Relaxed structures from a DFT study of Co(CO)4 adsorbed on Si-terminated CoSi2(111) precovered with 16.1 Si per nm²

They can include metastable forms and reference structures, such as a clean host or a free molecule. Learned potentials proposed many of the starting structures, and made any amorphous part.

A slab (C4Co37O4Si90), relaxed in rev-vdW-DF2 with the first 54 atoms held:
135
Lattice="11.3475 0 0 -5.6737 9.8272 0 0 0 32.5" pbc="T T F"
Si 0 2.184 6
Si 3.783 2.184 6
Si 7.565 2.184 6
Si -1.891 5.46 6
Si 1.891 5.46 6
Si 5.674 5.46 6
Si -3.782 8.735 6
Si 0 8.735 6
Si 3.783 8.735 6
Co 1.891 1.092 6.772
Co 5.674 1.092 6.772
Co 9.456 1.092 6.772
Co 0 4.368 6.772
Co 3.783 4.368 6.772
Co 7.565 4.368 6.772
Co -1.891 7.643 6.772
Co 1.891 7.643 6.772
Co 5.674 7.643 6.772
Si 0 0 7.544
Si 3.783 0 7.544
Si 7.565 0 7.544
Si -1.891 3.276 7.544
Si 1.891 3.276 7.544
Si 5.674 3.276 7.544
Si -3.783 6.552 7.544
Si 0 6.552 7.544
Si 3.783 6.552 7.544
Si 1.891 1.092 9.088
Si 5.674 1.092 9.088
Si 9.456 1.092 9.088
Si 0 4.368 9.088
Si 3.783 4.368 9.088
Si 7.565 4.368 9.088
Si -1.891 7.643 9.088
Si 1.891 7.643 9.088
Si 5.674 7.643 9.088
Co 0 0 9.861
Co 3.783 0 9.861
Co 7.565 0 9.861
Co -1.891 3.276 9.861
Co 1.891 3.276 9.861
Co 5.674 3.276 9.861
Co -3.783 6.552 9.861
Co 0 6.552 9.861
Co 3.783 6.552 9.861
Si 0 2.184 10.633
Si 3.783 2.184 10.633
Si 7.565 2.184 10.633
Si -1.891 5.46 10.633
Si 1.891 5.46 10.633
Si 5.674 5.46 10.633
Si -3.782 8.735 10.633
Si 0 8.735 10.633
Si 3.783 8.735 10.633
Si -1.858 3.258 12.182
Si 1.919 3.257 12.182
Si 5.704 3.258 12.187
Si -3.75 6.536 12.182
Si 0.03 6.534 12.179
Si 3.813 6.536 12.182
Si -5.642 9.809 12.185
Si -1.862 9.807 12.182
Si 1.924 9.807 12.182
Co 3.803 2.165 12.949
Co 7.596 2.166 12.949
Co -1.863 5.444 12.946
Co 1.917 5.444 12.945
Co 5.7 5.451 12.949
Co 0.027 8.719 12.946
Co 0.026 2.166 12.951
Co -3.757 8.721 12.952
Co 3.811 8.722 12.951
Si 1.912 1.08 13.722
Si 5.694 1.079 13.699
Si 9.475 1.081 13.721
Si 0.021 4.36 13.707
Si 3.803 4.356 13.701
Si 7.586 4.356 13.699
Si -1.866 7.629 13.707
Si 1.909 7.629 13.707
Si 5.694 7.631 13.722
Si 0.024 2.193 15.241
Si 3.796 2.166 15.249
Si 7.596 2.166 15.249
Si -1.868 5.446 15.247
Si 1.914 5.447 15.246
Si 5.696 5.457 15.249
Si -3.741 8.711 15.243
Si 0.023 8.722 15.247
Si 3.786 8.71 15.241
Co 5.694 1.083 16.033
Co 3.806 4.354 16.033
Co 7.582 4.354 16.032
Co 1.9 1.073 16.089
Co 9.488 1.073 16.084
Co 0.021 4.36 16.056
Co -1.865 7.628 16.055
Co 1.909 7.628 16.056
Co 5.694 7.645 16.09
Si -5.656 9.817 16.61
Si 5.692 3.265 16.749
Si -1.875 3.27 16.772
Si 1.913 3.27 16.774
Si -3.761 6.537 16.774
Si 0.019 6.54 16.784
Si 3.798 6.535 16.774
Si -1.868 9.816 16.774
Si 1.904 9.816 16.772
Si 5.696 1.105 18.348
Si 3.827 4.342 18.348
Si 7.565 4.342 18.347
Si 1.901 1.071 18.424
Si 9.498 1.067 18.42
Si 0.023 4.366 18.38
Si -1.858 7.624 18.38
Si 1.904 7.624 18.38
Si 5.696 7.646 18.424
Si -1.893 3.283 19.369
Si 1.939 3.284 19.373
Si 5.696 3.263 19.43
Si -3.753 6.505 19.373
Si 0.023 6.538 19.439
Si 3.799 6.506 19.374
Si -1.836 9.825 19.373
Si 1.884 9.825 19.37
Si -5.648 9.813 19.501
C 0.022 1.78 21.909
C -4.096 8.919 21.909
C 4.148 8.922 21.912
Co -5.647 9.816 21.941
O 0.017 2.914 22.107
O -3.115 8.351 22.107
O 3.165 8.357 22.11
C -5.644 9.816 23.723
O -5.641 9.817 24.87

A slab (C4Co37O4Si90), relaxed in rev-vdW-DF2 with the first 54 atoms held:
135
Lattice="11.3475 0 0 -5.6737 9.8272 0 0 0 32.5" pbc="T T F"
Si 0 2.184 6
Si 3.783 2.184 6
Si 7.565 2.184 6
Si -1.891 5.46 6
Si 1.891 5.46 6
Si 5.674 5.46 6
Si -3.782 8.735 6
Si 0 8.735 6
Si 3.783 8.735 6
Co 1.891 1.092 6.772
Co 5.674 1.092 6.772
Co 9.456 1.092 6.772
Co 0 4.368 6.772
Co 3.783 4.368 6.772
Co 7.565 4.368 6.772
Co -1.891 7.643 6.772
Co 1.891 7.643 6.772
Co 5.674 7.643 6.772
Si 0 0 7.544
Si 3.783 0 7.544
Si 7.565 0 7.544
Si -1.891 3.276 7.544
Si 1.891 3.276 7.544
Si 5.674 3.276 7.544
Si -3.783 6.552 7.544
Si 0 6.552 7.544
Si 3.783 6.552 7.544
Si 1.891 1.092 9.088
Si 5.674 1.092 9.088
Si 9.456 1.092 9.088
Si 0 4.368 9.088
Si 3.783 4.368 9.088
Si 7.565 4.368 9.088
Si -1.891 7.643 9.088
Si 1.891 7.643 9.088
Si 5.674 7.643 9.088
Co 0 0 9.861
Co 3.783 0 9.861
Co 7.565 0 9.861
Co -1.891 3.276 9.861
Co 1.891 3.276 9.861
Co 5.674 3.276 9.861
Co -3.783 6.552 9.861
Co 0 6.552 9.861
Co 3.783 6.552 9.861
Si 0 2.184 10.633
Si 3.783 2.184 10.633
Si 7.565 2.184 10.633
Si -1.891 5.46 10.633
Si 1.891 5.46 10.633
Si 5.674 5.46 10.633
Si -3.782 8.735 10.633
Si 0 8.735 10.633
Si 3.783 8.735 10.633
Si -1.862 3.258 12.187
Si 1.923 3.255 12.182
Si 5.703 3.254 12.182
Si -3.75 6.536 12.182
Si 0.029 6.535 12.182
Si 3.812 6.534 12.18
Si -5.64 9.81 12.181
Si -1.859 9.808 12.184
Si 1.919 9.809 12.182
Co 3.808 2.163 12.95
Co 1.916 5.442 12.941
Co 5.702 5.443 12.94
Co -3.752 8.723 12.95
Co 3.809 8.722 12.941
Co 0.03 2.166 12.954
Co 7.585 2.165 12.956
Co -1.866 5.45 12.955
Co 0.023 8.722 12.951
Si 1.91 1.081 13.724
Si 5.694 1.08 13.726
Si 9.476 1.08 13.706
Si 0.02 4.355 13.705
Si 3.803 4.358 13.696
Si 7.586 4.355 13.707
Si -1.871 7.631 13.726
Si 1.915 7.629 13.696
Si 5.692 7.629 13.696
Si 3.806 2.19 15.24
Si 1.909 5.443 15.239
Si 5.699 5.444 15.239
Si -3.777 8.711 15.239
Si 0.039 8.712 15.242
Si 3.805 8.727 15.239
Si 0.028 2.167 15.256
Si 7.579 2.167 15.257
Si -1.87 5.454 15.257
Co 9.476 1.081 16.045
Co 0.018 4.355 16.044
Co 3.803 4.361 16.035
Co 7.586 4.355 16.045
Co 1.918 7.627 16.035
Co 5.689 7.628 16.035
Co 1.923 1.073 16.091
Co 5.681 1.072 16.098
Co -1.871 7.645 16.096
Si -1.875 9.817 16.622
Si -1.874 3.265 16.765
Si 1.911 3.271 16.771
Si 5.689 3.272 16.775
Si -3.772 6.538 16.774
Si 0.025 6.539 16.773
Si 3.801 6.54 16.757
Si -5.66 9.811 16.772
Si 1.913 9.81 16.775
Si 1.932 1.067 18.425
Si 5.682 1.07 18.432
Si 9.477 1.093 18.367
Si 0.008 4.345 18.365
Si 7.598 4.346 18.367
Si 3.804 4.376 18.351
Si -1.87 7.643 18.429
Si 1.933 7.618 18.351
Si 5.675 7.619 18.351
Si -1.871 3.262 19.431
Si 1.916 3.292 19.369
Si 5.691 3.292 19.375
Si 0.051 6.523 19.372
Si 3.804 6.537 19.427
Si 7.557 6.525 19.374
Si 1.939 9.795 19.375
Si 5.671 9.795 19.371
Si -1.868 9.81 19.518
C 2.251 0.878 21.931
C 5.345 0.872 21.943
C -1.87 8.012 21.932
Co -1.878 9.802 21.977
O 6.328 1.444 22.117
O 1.27 1.455 22.103
O -1.862 6.874 22.105
C -1.893 9.792 23.757
O -1.905 9.785 24.904

A slab (C4Co37O4Si90), relaxed in rev-vdW-DF2 with the first 54 atoms held:
135
Lattice="11.3475 0 0 -5.6737 9.8272 0 0 0 32.5" pbc="T T F"
Si 0 2.184 6
Si 3.783 2.184 6
Si 7.565 2.184 6
Si -1.891 5.46 6
Si 1.891 5.46 6
Si 5.674 5.46 6
Si -3.782 8.735 6
Si 0 8.735 6
Si 3.783 8.735 6
Co 1.891 1.092 6.772
Co 5.674 1.092 6.772
Co 9.456 1.092 6.772
Co 0 4.368 6.772
Co 3.783 4.368 6.772
Co 7.565 4.368 6.772
Co -1.891 7.643 6.772
Co 1.891 7.643 6.772
Co 5.674 7.643 6.772
Si 0 0 7.544
Si 3.783 0 7.544
Si 7.565 0 7.544
Si -1.891 3.276 7.544
Si 1.891 3.276 7.544
Si 5.674 3.276 7.544
Si -3.783 6.552 7.544
Si 0 6.552 7.544
Si 3.783 6.552 7.544
Si 1.891 1.092 9.088
Si 5.674 1.092 9.088
Si 9.456 1.092 9.088
Si 0 4.368 9.088
Si 3.783 4.368 9.088
Si 7.565 4.368 9.088
Si -1.891 7.643 9.088
Si 1.891 7.643 9.088
Si 5.674 7.643 9.088
Co 0 0 9.861
Co 3.783 0 9.861
Co 7.565 0 9.861
Co -1.891 3.276 9.861
Co 1.891 3.276 9.861
Co 5.674 3.276 9.861
Co -3.783 6.552 9.861
Co 0 6.552 9.861
Co 3.783 6.552 9.861
Si 0 2.184 10.633
Si 3.783 2.184 10.633
Si 7.565 2.184 10.633
Si -1.891 5.46 10.633
Si 1.891 5.46 10.633
Si 5.674 5.46 10.633
Si -3.782 8.735 10.633
Si 0 8.735 10.633
Si 3.783 8.735 10.633
Si -1.852 3.257 12.185
Si 1.913 3.258 12.184
Si 5.703 3.258 12.183
Si -3.752 6.535 12.182
Si 0.031 6.529 12.182
Si 3.811 6.536 12.183
Si -5.643 9.809 12.183
Si -1.865 9.809 12.185
Si 1.927 9.811 12.185
Co 3.799 2.169 12.942
Co 7.599 2.171 12.942
Co -1.862 5.445 12.947
Co 5.699 5.444 12.945
Co 0.027 8.718 12.932
Co 0.028 2.161 12.968
Co 1.915 5.444 12.95
Co -3.756 8.722 12.951
Co 3.808 8.723 12.954
Si 1.91 1.078 13.735
Si 5.693 1.085 13.683
Si 9.479 1.081 13.728
Si 0.02 4.351 13.716
Si 3.801 4.359 13.707
Si 7.588 4.36 13.706
Si -1.872 7.628 13.709
Si 1.913 7.627 13.706
Si 5.694 7.63 13.707
Si 3.791 2.191 15.234
Si 7.599 2.191 15.234
Si -1.863 5.446 15.249
Si 5.694 5.45 15.245
Si -3.773 8.714 15.247
Si 0.022 8.709 15.215
Si 0.027 2.155 15.277
Si 1.907 5.442 15.252
Si 3.814 8.717 15.252
Co 5.691 1.095 16.005
Co 1.93 1.064 16.109
Co 9.47 1.073 16.096
Co 0.021 4.344 16.056
Co 3.798 4.36 16.054
Co 7.592 4.364 16.051
Co -1.867 7.637 16.061
Co 1.905 7.629 16.058
Co 5.694 7.628 16.055
Si 1.886 9.819 16.643
Si -1.847 9.816 16.664
Si -1.877 3.266 16.793
Si 1.912 3.26 16.8
Si 5.694 3.284 16.753
Si -3.762 6.544 16.781
Si 0.013 6.529 16.784
Si 3.796 6.543 16.779
Si -5.656 9.809 16.808
Si 5.652 1.131 18.293
Si 9.44 1.072 18.442
Si 0.008 4.33 18.382
Si 3.785 4.373 18.379
Si 7.579 4.366 18.375
Si -1.877 7.625 18.381
Si 1.88 7.617 18.374
Si 5.68 7.621 18.379
Si 1.947 1.054 18.451
Si 7.446 0 19.315
Si 1.907 3.27 19.425
Si 5.68 3.283 19.397
Si 9.455 3.273 19.435
Si -3.776 6.542 19.425
Si -0.003 6.506 19.405
Si 3.781 6.552 19.425
Si -1.783 9.795 19.437
Si 5.679 9.798 19.409
C 1.011 9.395 21.291
Co -0.911 9.766 21.631
C 3.058 0.351 21.872
O 1.848 8.967 22.013
O 1.969 0.624 22.145
C -1.01 8.174 22.443
C 5.351 1.377 22.499
O -1.098 7.191 23.033
O 5.705 2.277 23.123

A slab (C4Co37O4Si90), relaxed in rev-vdW-DF2 with the first 54 atoms held:
135
Lattice="11.3475 0 0 -5.6737 9.8272 0 0 0 32.5" pbc="T T F"
Si 0 2.184 6
Si 3.783 2.184 6
Si 7.565 2.184 6
Si -1.891 5.46 6
Si 1.891 5.46 6
Si 5.674 5.46 6
Si -3.782 8.735 6
Si 0 8.735 6
Si 3.783 8.735 6
Co 1.891 1.092 6.772
Co 5.674 1.092 6.772
Co 9.456 1.092 6.772
Co 0 4.368 6.772
Co 3.783 4.368 6.772
Co 7.565 4.368 6.772
Co -1.891 7.643 6.772
Co 1.891 7.643 6.772
Co 5.674 7.643 6.772
Si 0 0 7.544
Si 3.783 0 7.544
Si 7.565 0 7.544
Si -1.891 3.276 7.544
Si 1.891 3.276 7.544
Si 5.674 3.276 7.544
Si -3.783 6.552 7.544
Si 0 6.552 7.544
Si 3.783 6.552 7.544
Si 1.891 1.092 9.088
Si 5.674 1.092 9.088
Si 9.456 1.092 9.088
Si 0 4.368 9.088
Si 3.783 4.368 9.088
Si 7.565 4.368 9.088
Si -1.891 7.643 9.088
Si 1.891 7.643 9.088
Si 5.674 7.643 9.088
Co 0 0 9.861
Co 3.783 0 9.861
Co 7.565 0 9.861
Co -1.891 3.276 9.861
Co 1.891 3.276 9.861
Co 5.674 3.276 9.861
Co -3.783 6.552 9.861
Co 0 6.552 9.861
Co 3.783 6.552 9.861
Si 0 2.184 10.633
Si 3.783 2.184 10.633
Si 7.565 2.184 10.633
Si -1.891 5.46 10.633
Si 1.891 5.46 10.633
Si 5.674 5.46 10.633
Si -3.782 8.735 10.633
Si 0 8.735 10.633
Si 3.783 8.735 10.633
Si -1.87 3.246 12.178
Si 1.912 3.266 12.184
Si 5.696 3.265 12.183
Si -3.771 6.541 12.177
Si 0.033 6.544 12.18
Si 3.804 6.549 12.184
Si -1.869 9.819 12.177
Si 1.934 9.818 12.184
Si 5.675 9.816 12.182
Co -1.87 5.434 12.912
Co -3.787 8.733 12.935
Co 0.046 8.734 12.933
Co 0.016 2.166 12.959
Co 3.802 2.171 12.956
Co 7.59 2.167 12.957
Co 1.916 5.458 12.955
Co 5.689 5.458 12.955
Co 3.8 8.72 13
Si -1.874 7.639 13.611
Si 1.903 1.089 13.715
Si 5.695 1.088 13.714
Si 0.024 4.354 13.692
Si 3.798 4.361 13.711
Si 7.574 4.355 13.692
Si 9.472 1.078 13.75
Si 1.913 7.633 13.752
Si 5.682 7.635 13.753
Si 3.793 2.2 15.246
Si -1.881 5.442 15.173
Si 1.925 5.458 15.247
Si 5.659 5.456 15.246
Si -3.812 8.756 15.214
Si 0.05 8.757 15.213
Si 0.016 2.164 15.251
Si 7.568 2.165 15.251
Si 3.792 8.722 15.314
Co -1.881 7.651 15.894
Co 0.011 4.369 16.046
Co 7.571 4.37 16.048
Co 1.894 1.095 16.093
Co 5.69 1.094 16.094
Co 9.466 1.091 16.131
Co 3.791 4.368 16.073
Co 1.876 7.631 16.162
Co 5.704 7.63 16.159
Si -1.884 3.289 16.642
Si -3.736 6.547 16.611
Si -0.031 6.546 16.609
Si -1.882 9.818 16.586
Si 7.567 0 16.847
Si 1.905 3.279 16.775
Si 5.676 3.278 16.775
Si 3.79 6.544 16.837
Si -5.659 9.825 16.847
Si -1.885 7.659 18.111
Si 0.037 4.379 18.348
Si 1.895 1.094 18.43
Si 5.687 1.093 18.432
Si 3.79 4.367 18.397
Si 7.543 4.373 18.351
Si 9.465 1.117 18.485
Si 1.872 7.657 18.516
Si 5.714 7.651 18.514
Si -1.881 3.393 19.328
Si -3.613 6.543 19.345
Si -0.149 6.551 19.343
Si -1.881 9.701 19.282
Si 1.907 3.289 19.445
Si 5.672 3.285 19.446
Si 0.011 0.025 19.488
Si 7.573 0.029 19.494
Si 3.792 6.535 19.46
Co -1.875 6.537 21.104
C -1.886 4.458 21.198
C -1.864 8.615 21.172
O -1.899 3.824 22.194
C -0.477 6.53 22.202
C -3.273 6.554 22.202
O -1.846 9.264 22.158
O 0.407 6.538 22.935
O 7.19 6.575 22.935

A slab (C4Co37O4Si90), relaxed in rev-vdW-DF2 with the first 54 atoms held:
135
Lattice="11.3475 0 0 -5.6737 9.8272 0 0 0 32.5" pbc="T T F"
Si 0 2.184 6
Si 3.783 2.184 6
Si 7.565 2.184 6
Si -1.891 5.46 6
Si 1.891 5.46 6
Si 5.674 5.46 6
Si -3.782 8.735 6
Si 0 8.735 6
Si 3.783 8.735 6
Co 1.891 1.092 6.772
Co 5.674 1.092 6.772
Co 9.456 1.092 6.772
Co 0 4.368 6.772
Co 3.783 4.368 6.772
Co 7.565 4.368 6.772
Co -1.891 7.643 6.772
Co 1.891 7.643 6.772
Co 5.674 7.643 6.772
Si 0 0 7.544
Si 3.783 0 7.544
Si 7.565 0 7.544
Si -1.891 3.276 7.544
Si 1.891 3.276 7.544
Si 5.674 3.276 7.544
Si -3.783 6.552 7.544
Si 0 6.552 7.544
Si 3.783 6.552 7.544
Si 1.891 1.092 9.088
Si 5.674 1.092 9.088
Si 9.456 1.092 9.088
Si 0 4.368 9.088
Si 3.783 4.368 9.088
Si 7.565 4.368 9.088
Si -1.891 7.643 9.088
Si 1.891 7.643 9.088
Si 5.674 7.643 9.088
Co 0 0 9.861
Co 3.783 0 9.861
Co 7.565 0 9.861
Co -1.891 3.276 9.861
Co 1.891 3.276 9.861
Co 5.674 3.276 9.861
Co -3.783 6.552 9.861
Co 0 6.552 9.861
Co 3.783 6.552 9.861
Si 0 2.184 10.633
Si 3.783 2.184 10.633
Si 7.565 2.184 10.633
Si -1.891 5.46 10.633
Si 1.891 5.46 10.633
Si 5.674 5.46 10.633
Si -3.782 8.735 10.633
Si 0 8.735 10.633
Si 3.783 8.735 10.633
Si -1.861 3.259 12.187
Si 1.923 3.255 12.182
Si 5.703 3.255 12.182
Si -3.749 6.537 12.182
Si 0.029 6.536 12.182
Si 3.813 6.534 12.18
Si -5.64 9.811 12.182
Si -1.859 9.809 12.183
Si 1.92 9.81 12.183
Co 1.916 5.443 12.941
Co 5.703 5.443 12.94
Co 3.81 8.723 12.941
Co 0.031 2.167 12.955
Co 3.809 2.163 12.95
Co 7.586 2.166 12.956
Co -1.865 5.451 12.956
Co -3.751 8.723 12.95
Co 0.023 8.723 12.952
Si 1.91 1.081 13.724
Si 5.695 1.081 13.727
Si 9.477 1.081 13.706
Si 0.02 4.356 13.706
Si 3.804 4.359 13.696
Si 7.587 4.356 13.707
Si -1.871 7.632 13.727
Si 1.916 7.63 13.696
Si 5.693 7.63 13.696
Si 3.807 2.191 15.24
Si 1.91 5.445 15.239
Si 5.7 5.445 15.239
Si -3.776 8.712 15.24
Si 0.04 8.713 15.243
Si 3.806 8.727 15.239
Si 0.029 2.168 15.257
Si 7.58 2.168 15.257
Si -1.869 5.456 15.257
Co 9.477 1.082 16.045
Co 0.019 4.356 16.045
Co 3.804 4.362 16.035
Co 7.587 4.356 16.045
Co 1.919 7.628 16.035
Co 5.69 7.628 16.036
Co 1.924 1.074 16.091
Co 5.682 1.074 16.098
Co -1.87 7.647 16.098
Si -1.874 9.818 16.623
Si -1.873 3.266 16.766
Si 1.912 3.272 16.772
Si 5.691 3.273 16.775
Si -3.771 6.54 16.776
Si 0.026 6.541 16.775
Si 3.802 6.541 16.757
Si -5.659 9.812 16.772
Si 1.914 9.811 16.775
Si 1.933 1.069 18.425
Si 5.685 1.073 18.43
Si 9.479 1.095 18.367
Si 0.01 4.348 18.367
Si 7.601 4.349 18.368
Si 3.805 4.378 18.351
Si -1.868 7.647 18.432
Si 1.934 7.62 18.352
Si 5.678 7.62 18.352
Si -1.869 3.264 19.43
Si 1.918 3.293 19.372
Si 5.693 3.295 19.375
Si 0.052 6.525 19.376
Si 3.806 6.539 19.428
Si 7.56 6.528 19.378
Si 1.941 9.797 19.376
Si 5.673 9.797 19.372
Si -1.865 9.815 19.52
C 2.253 0.886 21.938
C 5.356 0.894 21.94
C -1.862 8.035 21.946
Co -1.867 9.824 21.978
O 1.266 1.449 22.117
O 6.34 1.463 22.12
O -1.859 6.898 22.127
C 3.806 0.006 23.758
O 3.804 0.014 24.905
